Relaxed crystal structures

Ca8As5S (I-4), relaxed in r2SCAN+rVV10:
{"group": "I-4", "cell": {"a": 8.814, "c": 8.871}, "sites": [["Ca", "8g", 0.0664, 0.1839, 0.3029], ["Ca", "8g", 0.0734, 0.3197, 0.9405], ["As", "2a", 0, 0, 0], ["As", "8g", 0.1282, 0.2516, 0.6215], ["S", "2c", 0, 0.5, 0.25]]}

Y6As5S (P3112), relaxed in r2SCAN+rVV10:
{"group": "P3_112", "cell": {"a": 7.051, "c": 19.956}, "sites": [["Y", "6c", 0.1111, 0.2227, 0.417], ["Y", "6c", 0.4449, 0.8889, 0.4168], ["Y", "6c", 0.7774, 0.5552, 0.4168], ["S", "3a", 0.1114, 0.8886, "1/3"], ["As", "3a", 0.4444, 0.5556, "1/3"], ["As", "3a", 0.7776, 0.2224, "1/3"], ["As", "3b", 0.111, 0.889, "5/6"], ["As", "3b", 0.4444, 0.5556, "5/6"], ["As", "3b", 0.7779, 0.2221, "5/6"]]}

In18As15S4 (R3), relaxed in r2SCAN+rVV10:
{"group": "R3", "cell": {"a": 18.617, "c": 10.461}, "sites": [["In", "9b", 0.1545, 0.8912, -0.009], ["In", "9b", 0.3168, 0.7845, 0.0016], ["In", "9b", 0.6325, 0.5828, -0.0089], ["In", "9b", 0.7902, 0.4759, 0.007], ["In", "9b", 0.257, 0.1568, -0.0055], ["In", "9b", 0.5776, 0.9474, 0], ["S", "3a", 0, 0, 0.2453], ["S", "9b", 0.7869, 0.4727, 0.2493], ["As", "9b", 0.1558, 0.8966, 0.2434], ["As", "9b", 0.3148, 0.7884, 0.2539], ["As", "9b", 0.6324, 0.5751, 0.2421], ["As", "9b", 0.2584, 0.1565, 0.246], ["As", "9b", 0.5795, 0.949, 0.2514]]}

In27As24S4 (R3), relaxed in r2SCAN+rVV10:
{"group": "R3", "cell": {"a": 22.665, "c": 10.475}, "sites": [["In", "9b", 0.0038, 0.5009, -0.0042], ["In", "9b", 0.0727, 0.3564, -0.0067], ["In", "9b", 0.1423, 0.2097, -0.0035], ["In", "9b", 0.2848, 0.4279, 0.0015], ["In", "9b", 0.2123, 0.073, -0.0051], ["In", "9b", 0.2194, 0.575, 0.0045], ["In", "9b", 0.3574, 0.286, 0], ["In", "9b", 0.4278, 0.1419, -0.0035], ["In", "9b", 0.5705, 0.3584, 0.0089], ["S", "3a", 0, 0, 0.2499], ["S", "9b", 0.5735, 0.3575, 0.2512], ["As", "9b", -0.0003, 0.5004, 0.247], ["As", "9b", 0.0703, 0.3562, 0.2445], ["As", "9b", 0.1408, 0.2093, 0.2482], ["As", "9b", 0.284, 0.4271, 0.2524], ["As", "9b", 0.2113, 0.0709, 0.2468], ["As", "9b", 0.2154, 0.573, 0.2569], ["As", "9b", 0.3583, 0.2859, 0.251], ["As", "9b", 0.432, 0.146, 0.247]]}

In33As28S7 (R3), relaxed in r2SCAN+rVV10:
{"group": "R3", "cell": {"a": 11.293, "c": 51.987}, "sites": [["In", "3a", 0, 0, 0.4], ["In", "3a", 0, 0, 0.6003], ["In", "3a", 0, 0, 0.8016], ["In", "9b", 0.137, 0.7096, 0.0004], ["In", "9b", 0.1347, 0.7044, 0.2016], ["In", "9b", 0.1463, 0.7196, 0.4009], ["In", "9b", 0.144, 0.7182, 0.6028], ["In", "9b", 0.1392, 0.7153, 0.8038], ["In", "9b", 0.4225, 0.1451, 0.0001], ["In", "9b", 0.4257, 0.1483, 0.2026], ["In", "9b", 0.4392, 0.1506, 0.4023], ["In", "9b", 0.4504, 0.1605, 0.5995], ["In", "9b", 0.4295, 0.1421, 0.8014], ["S", "3a", 0, 0, 0.0509], ["S", "9b", 0.1429, 0.7117, 0.6517], ["S", "9b", 0.1384, 0.7127, 0.8525], ["As", "3a", 0, 0, 0.2408], ["As", "3a", 0, 0, 0.4507], ["As", "3a", 0, 0, 0.6509], ["As", "3a", 0, 0, 0.8519], ["As", "9b", 0.1414, 0.7192, 0.0509], ["As", "9b", 0.1414, 0.7172, 0.2519], ["As", "9b", 0.1437, 0.7157, 0.4515], ["As", "9b", 0.422, 0.1434, 0.0509], ["As", "9b", 0.4247, 0.1435, 0.2533], ["As", "9b", 0.4332, 0.1466, 0.4531], ["As", "9b", 0.4283, 0.1377, 0.6502], ["As", "9b", 0.4269, 0.1324, 0.8518]]}

CaRhAs (P213), relaxed in r2SCAN+rVV10:
{"group": "P2_13", "cell": {"a": 6.339}, "sites": [["Ca", "4a", 0.1127, 0.1127, 0.1127], ["Rh", "4a", 0.4213, 0.4213, 0.4213], ["As", "4a", 0.8206, 0.8206, 0.8206]]}

SrRhAs (P213), no spin, relaxed in r2SCAN+rVV10:
{"group": "P2_13", "cell": {"a": 6.501}, "sites": [["Sr", "4a", 0.1244, 0.1244, 0.1244], ["Rh", "4a", 0.4121, 0.4121, 0.4121], ["As", "4a", 0.8325, 0.8325, 0.8325]]}
